Relaxed structures from a DFT study of the gas-phase ligand exchange Mo(CH2CHCH2)Cp(CO)2 + Zn(C2H5)2 → Mo(C2H5)Cp(CO)2 + Zn(CH2CHCH2)(C2H5)

They can include metastable forms and fragments. Learned potentials proposed many of the starting structures.

A free molecule (9 C, 10 H, 1 Mo and 2 O atoms, singlet), relaxed in ωB97X-D3(BJ):
22
pbc="F F F"
Mo 0.002 -0.275 -0.326
C -1.096 1.537 -0.827
H -1.901 1.514 -1.569
H -1.395 2.112 0.058
C 0.248 1.881 -1.357
H 1.037 0.993 -1.274
H 0.773 2.679 -0.814
H 0.293 2.057 -2.44
C 1.157 0.241 1.693
H 1.858 1.071 1.785
C 1.479 -1.082 1.275
H 2.474 -1.445 1.019
C 0.278 -1.857 1.291
H 0.195 -2.921 1.076
C -0.785 -0.996 1.707
H -1.826 -1.284 1.848
C -0.233 0.292 1.966
H -0.787 1.167 2.303
C -1.537 -1.002 -1.271
O -2.465 -1.447 -1.793
C 0.873 -1.297 -1.762
O 1.359 -1.939 -2.588

The reactants' complex (14 C, 20 H, 1 Mo, 2 O and 1 Zn atoms, singlet), relaxed in ωB97X-D3(BJ):
38
pbc="F F F"
Mo 0.686 -0.766 0.573
C -1.04 -0.088 1.911
H -0.712 0.799 2.476
H -1.205 -0.92 2.612
C -2.291 0.193 1.17
H -2.861 -0.688 0.839
C -2.768 1.405 0.799
H -2.293 2.333 1.138
H -3.679 1.496 0.203
C 1.384 -2.331 2.089
H 0.719 -3.111 2.457
C 2.211 -2.406 0.926
H 2.302 -3.258 0.254
C 2.942 -1.179 0.835
H 3.676 -0.924 0.072
C 2.588 -0.371 1.952
H 2.965 0.63 2.158
C 1.629 -1.072 2.718
H 1.15 -0.708 3.625
C -0.676 -2.041 -0.033
O -1.422 -2.862 -0.354
C 1.13 -0.789 -1.367
O 1.443 -0.895 -2.469
Zn -0.978 0.637 -0.877
C -1.678 1.055 -2.672
H -0.853 1.44 -3.298
H -2.418 1.873 -2.612
C -2.307 -0.175 -3.344
H -2.692 0.042 -4.357
H -3.153 -0.574 -2.759
H -1.579 -0.998 -3.448
C 0.736 1.54 0.325
H 0.962 1.767 1.376
H -0.162 2.191 0.178
C 1.839 2.083 -0.589
H 1.59 1.949 -1.654
H 2.02 3.161 -0.43
H 2.793 1.56 -0.421
